Crystal record: Fr2Rb2Ag4Te3Se (Cm)

Fr2Rb2Ag4Te3Se was modelled from FrRbAg2Te2 (P-3m1; itself a constructed crystal) by replacing 25% of the Te by Se in an ordered pattern.

We optimised the atoms and lattice with plane-wave r2SCAN in our DFT code, keeping the symmetry. We then ran the hybrid HSE06 (VASP) on the result. For comparison we relaxed it with PBEsol (our DFT code).

Computing times, on virtual CPUs of a shared AMD EPYC server
Method | k-points | One run
r2SCAN (our DFT code) | 5×5×5 | 3.6 min on 2 CPUs
PBEsol (our DFT code) | 5×5×5 | 2.3 min on 2 CPUs
HSE06 (VASP) | 3×3×3 | not given
One run is the wall time to compute the 12-atom cell from scratch, at fixed geometry with those k-points, plus any analysis of its bands, orbitals and charges, which differs between methods.

Spin-orbit coupling is left out of the properties listed below, though the crystal holds Te.

The crystal is monoclinic (Cm). Its primitive cell in extended XYZ format, in Å:
12
Lattice="-2.3892 4.1382 0 -7.1593 -4.1334 -0.0011 4.7755 -0.0017 10.7952" pbc="T T T"
Rb 0.05 0.029 5.456
Rb -4.829 -0.029 5.438
Ag -7.161 -1.376 2.827
Ag -2.386 -1.377 2.892
Ag 2.31 1.334 7.936
Ag -2.301 1.43 7.933
Se 0.01 2.764 7.924
Te -2.392 -1.381 7.941
Te -4.773 -2.755 2.806
Te -2.388 1.38 2.919
Fr 2.321 4.099 10.76
Fr 0.061 0.036 10.728

At 0 K, r2SCAN finds no imaginary vibration at the zone centre. Its r2SCAN energy of mixing from FrRbAg2Te2 and FrRbAg2Se2 in the P-3m1 structure is +6 meV/atom.

Property | r2SCAN | HSE06 | PBEsol
Band gap (eV) | 0.56 | 0.99 | 0.11
Formation energy (eV/atom) | −0.760 | n/a | −0.601
Volume per atom (Å³) | 35.53 | n/a | 34.00
Bulk modulus (GPa) | n/a | n/a | 28
Harmonic-mean electron mass (m_e) | 0.103 | n/a | n/a

In r2SCAN the gap is direct in this ordered cell; the valence edge is mainly Te p and Ag d.